Relaxed structures from a DFT study of C on O's site next to S on O's site in SiO2 (P3221)

They can include metastable forms, forms that only their symmetry keeps from distorting, and reference structures, such as a clean host or a free molecule. Many lattices were held, and may come from another functional. Learned potentials proposed many of the starting structures, and made any amorphous part.

A supercell with the defect (1 C, 46 O, 1 S and 24 Si atoms, charge +1, net moment 1 μB), relaxed in r2SCAN:
72
Lattice="0 -8.5203 -5.416 0 8.5203 -5.416 9.8384 0 -5.416" pbc="T T T"
Si 8.999 1.779 -14.106
O 8.002 0.595 -13.78
O 6.213 -1.208 -13.227
O 9.109 2.87 -12.947
Si 9.411 -4.202 -12.701
Si 7.061 -0.008 -12.59
O 8.58 -2.929 -12.145
O 6.056 1.126 -12.048
O 8.807 5.277 -11.906
O 5.733 3.692 -11.489
O 3.136 -0.647 -11.392
O 8.06 -0.492 -11.412
C 9.685 -5.292 -11.224
Si 8.625 -1.907 -10.881
Si 6.132 2.254 -10.882
Si 3.712 -2.017 -10.767
Si 8.701 6.435 -10.778
O 7.651 2.286 -10.365
S 8.216 -5.43 -10.249
O 5.186 -1.732 -10.174
O 2.619 2.529 -10.229
O 7.672 -2.455 -9.704
O 5.132 1.863 -9.679
O 7.617 6.012 -9.665
O 2.773 -2.562 -9.566
O 0.493 1.27 -9.43
Si 3.656 2.047 -9.064
Si 8.661 2.048 -9.143
Si 6.226 -2.217 -9.039
Si 6.159 6.255 -9.034
Si 1.326 -2.334 -8.886
O 5.571 4.871 -8.455
O 5.751 -3.62 -8.405
O 3.207 0.643 -8.411
O 8.294 0.705 -8.32
O 8.495 3.367 -8.21
O 0.868 -3.695 -8.11
O 3.878 -5.382 -7.86
O 6.364 -1.093 -7.888
O 3.658 3.168 -7.898
O 1.367 -1.141 -7.796
Si 4.632 4.29 -7.285
Si 4.8 -4.213 -7.239
Si 2.304 0.034 -7.214
Si 7.365 -0.025 -7.225
Si 0.037 4.245 -7.105
O 1.351 -7.416 -6.629
O 3.861 -3.054 -6.638
O 1.376 1.188 -6.561
O 3.765 5.422 -6.552
O 6.421 1.1 -6.528
O 5.602 3.615 -6.165
O 8.29 -0.697 -6.086
O 3.257 -0.556 -6.051
O 1.101 3.775 -5.984
Si 6.186 2.292 -5.517
Si 3.757 -1.964 -5.45
Si 1.427 2.304 -5.383
Si 1.172 -6.507 -5.316
O 0.276 -1.79 -4.855
O 5.196 -1.697 -4.779
O 2.915 2.371 -4.771
O 0.286 6.605 -4.633
O 2.73 -2.537 -4.337
O 0.342 1.91 -4.25
O 5.411 1.846 -4.184
Si 1.285 -2.268 -3.678
Si 3.891 1.975 -3.553
O 0.748 -3.64 -2.995
O 3.39 0.594 -2.884
O 1.406 -1.13 -2.541
Si 2.339 -0.032 -1.819

A supercell with the defect (1 C, 46 O, 1 S and 24 Si atoms, charge +1, net moment 1 μB), relaxed in HSE06:
72
Lattice="0 -8.5203 -5.416 0 8.5203 -5.416 9.8384 0 -5.416" pbc="T T T"
Si 8.995 1.785 -14.112
O 7.988 0.616 -13.781
O 6.223 -1.206 -13.231
O 9.124 2.873 -12.959
Si 9.417 -4.206 -12.699
Si 7.064 -0.006 -12.594
O 8.593 -2.934 -12.142
O 6.057 1.114 -12.039
O 8.816 5.257 -11.891
O 5.743 3.679 -11.501
O 3.133 -0.666 -11.403
O 8.067 -0.497 -11.428
C 9.669 -5.306 -11.227
Si 8.62 -1.909 -10.886
Si 6.125 2.245 -10.882
Si 3.707 -2.024 -10.762
Si 8.698 6.421 -10.777
O 7.634 2.274 -10.35
S 8.214 -5.424 -10.248
O 5.167 -1.725 -10.154
O 2.593 2.542 -10.212
O 7.653 -2.455 -9.726
O 5.108 1.867 -9.694
O 7.595 6.015 -9.685
O 2.758 -2.566 -9.573
O 0.476 1.263 -9.44
Si 3.643 2.057 -9.065
Si 8.659 2.054 -9.142
Si 6.223 -2.207 -9.039
Si 6.151 6.261 -9.035
Si 1.323 -2.339 -8.879
O 5.76 -3.604 -8.392
O 3.2 0.656 -8.409
O 5.571 4.881 -8.45
O 8.306 0.721 -8.304
O 8.507 3.38 -8.225
O 0.88 -3.694 -8.09
O 3.889 -5.368 -7.871
O 6.382 -1.08 -7.899
O 3.666 3.174 -7.903
O 1.376 -1.141 -7.801
Si 4.642 4.286 -7.285
Si 4.811 -4.212 -7.238
Si 2.307 0.032 -7.217
Si 7.384 -0.028 -7.222
Si 0.048 4.242 -7.104
O 1.366 -7.416 -6.622
O 3.874 -3.064 -6.624
O 1.382 1.175 -6.551
O 6.447 1.081 -6.502
O 3.784 5.407 -6.533
O 5.62 3.595 -6.187
O 8.31 -0.717 -6.101
O 3.266 -0.565 -6.069
O 1.114 3.762 -5.996
Si 3.75 -1.968 -5.45
Si 6.191 2.283 -5.516
Si 1.426 2.296 -5.385
Si 1.162 -6.51 -5.315
O 0.258 -1.785 -4.842
O 5.174 -1.69 -4.761
O 2.904 2.362 -4.759
O 0.268 6.588 -4.61
O 2.71 -2.534 -4.353
O 0.331 1.913 -4.264
O 5.404 1.854 -4.191
Si 1.278 -2.256 -3.678
Si 3.892 1.981 -3.551
O 0.748 -3.62 -2.983
O 3.403 0.608 -2.868
O 1.415 -1.11 -2.557
Si 2.347 -0.027 -1.82

A supercell with the defect (1 C, 46 O, 1 S and 24 Si atoms, charge +1, net moment 1 μB), relaxed in PBEsol:
72
Lattice="0 -8.5203 -5.416 0 8.5203 -5.416 9.8384 0 -5.416" pbc="T T T"
Si 9.002 1.771 -14.102
O 7.996 0.576 -13.794
O 6.193 -1.223 -13.21
O 9.088 2.864 -12.931
Si 9.407 -4.209 -12.697
Si 7.05 -0.01 -12.588
O 8.571 -2.918 -12.16
O 6.034 1.135 -12.063
O 8.789 5.294 -11.928
O 5.729 3.712 -11.474
O 3.133 -0.623 -11.37
O 8.052 -0.478 -11.393
C 9.672 -5.287 -11.212
Si 8.631 -1.904 -10.881
Si 6.13 2.259 -10.883
Si 3.718 -2.007 -10.764
Si 8.706 6.441 -10.776
O 7.665 2.288 -10.387
S 8.226 -5.411 -10.238
O 5.208 -1.72 -10.19
O 2.625 2.551 -10.232
O 7.696 -2.475 -9.688
O 5.144 1.855 -9.663
O 7.637 6 -9.645
O 2.797 -2.571 -9.547
O 0.503 1.256 -9.428
Si 3.654 2.042 -9.06
Si 8.663 2.042 -9.145
Si 6.233 -2.226 -9.039
Si 6.162 6.248 -9.036
Si 1.334 -2.345 -8.883
O 5.562 4.851 -8.478
O 5.749 -3.644 -8.424
O 3.204 0.62 -8.428
O 8.301 0.679 -8.339
O 8.472 3.36 -8.204
O 0.876 -3.72 -8.116
O 6.354 -1.108 -7.868
O 3.648 3.148 -7.868
O 3.858 -5.394 -7.844
O 1.35 -1.157 -7.776
Si 4.626 4.294 -7.283
Si 4.79 -4.213 -7.242
Si 2.294 0.033 -7.214
Si 7.364 -0.024 -7.223
Si 0.028 4.249 -7.109
O 3.845 -3.039 -6.658
O 1.345 -7.393 -6.65
O 6.417 1.124 -6.551
O 1.356 1.2 -6.578
O 3.747 5.441 -6.57
O 8.289 -0.671 -6.06
O 5.609 3.652 -6.142
O 3.254 -0.533 -6.034
O 1.1 3.798 -5.976
Si 3.762 -1.956 -5.451
Si 6.192 2.307 -5.513
Si 1.429 2.313 -5.388
Si 1.17 -6.493 -5.318
O 0.296 -1.776 -4.872
O 5.219 -1.685 -4.8
O 2.932 2.38 -4.79
O 0.31 6.605 -4.65
O 2.751 -2.546 -4.32
O 5.426 1.84 -4.172
O 0.359 1.908 -4.235
Si 1.29 -2.272 -3.679
Si 3.893 1.969 -3.555
O 0.741 -3.66 -3.019
O 3.392 0.57 -2.904
O 1.39 -1.143 -2.519
Si 2.335 -0.03 -1.818

A supercell with the defect (1 C, 46 O, 1 S and 24 Si atoms, charge +1, net moment 1 μB), relaxed in RPBE:
72
Lattice="0 -8.5203 -5.416 0 8.5203 -5.416 9.8384 0 -5.416" pbc="T T T"
Si 8.994 1.765 -14.112
O 7.997 0.553 -13.816
O 6.184 -1.234 -13.198
O 9.055 2.859 -12.931
Si 9.408 -4.205 -12.699
Si 7.053 -0.014 -12.591
O 8.571 -2.909 -12.161
O 6.036 1.14 -12.068
O 8.765 5.315 -11.955
O 5.735 3.724 -11.465
O 3.139 -0.596 -11.36
O 8.069 -0.462 -11.392
C 9.688 -5.27 -11.208
Si 8.644 -1.894 -10.875
Si 6.144 2.264 -10.881
Si 3.723 -1.995 -10.773
Si 8.705 6.454 -10.783
O 7.687 2.305 -10.397
S 8.219 -5.417 -10.243
O 5.225 -1.715 -10.207
O 2.647 2.557 -10.239
O 7.714 -2.459 -9.665
O 5.169 1.843 -9.648
O 7.658 5.989 -9.633
O 2.811 -2.575 -9.549
O 0.511 1.257 -9.427
Si 3.669 2.034 -9.056
Si 8.665 2.031 -9.138
Si 6.233 -2.231 -9.038
Si 6.172 6.242 -9.036
Si 1.338 -2.345 -8.893
O 5.568 4.835 -8.49
O 5.743 -3.661 -8.436
O 3.217 0.604 -8.427
O 8.285 0.653 -8.354
O 8.459 3.346 -8.184
O 0.879 -3.732 -8.134
O 3.646 3.14 -7.856
O 3.843 -5.41 -7.825
O 1.344 -1.162 -7.771
O 6.319 -1.121 -7.848
Si 4.623 4.301 -7.284
Si 4.783 -4.219 -7.239
Si 2.296 0.03 -7.208
Si 7.335 -0.023 -7.223
Si 0.005 4.247 -7.113
O 1.334 -7.379 -6.662
O 3.829 -3.042 -6.657
O 6.376 1.144 -6.585
O 1.349 1.198 -6.573
O 3.733 5.462 -6.596
O 5.604 3.683 -6.118
O 8.266 -0.644 -6.04
O 3.26 -0.525 -6.019
O 1.066 3.804 -5.959
Si 6.181 2.315 -5.519
Si 3.771 -1.956 -5.443
Si 1.423 2.315 -5.379
Si 1.182 -6.484 -5.317
O 0.32 -1.768 -4.877
O 5.242 -1.68 -4.812
O 2.937 2.407 -4.798
O 0.325 6.619 -4.675
O 2.772 -2.551 -4.295
O 5.428 1.828 -4.17
O 0.374 1.887 -4.206
Si 1.296 -2.281 -3.669
Si 3.886 1.965 -3.557
O 0.743 -3.683 -3.027
O 3.377 0.552 -2.93
O 1.369 -1.158 -2.493
Si 2.325 -0.029 -1.819
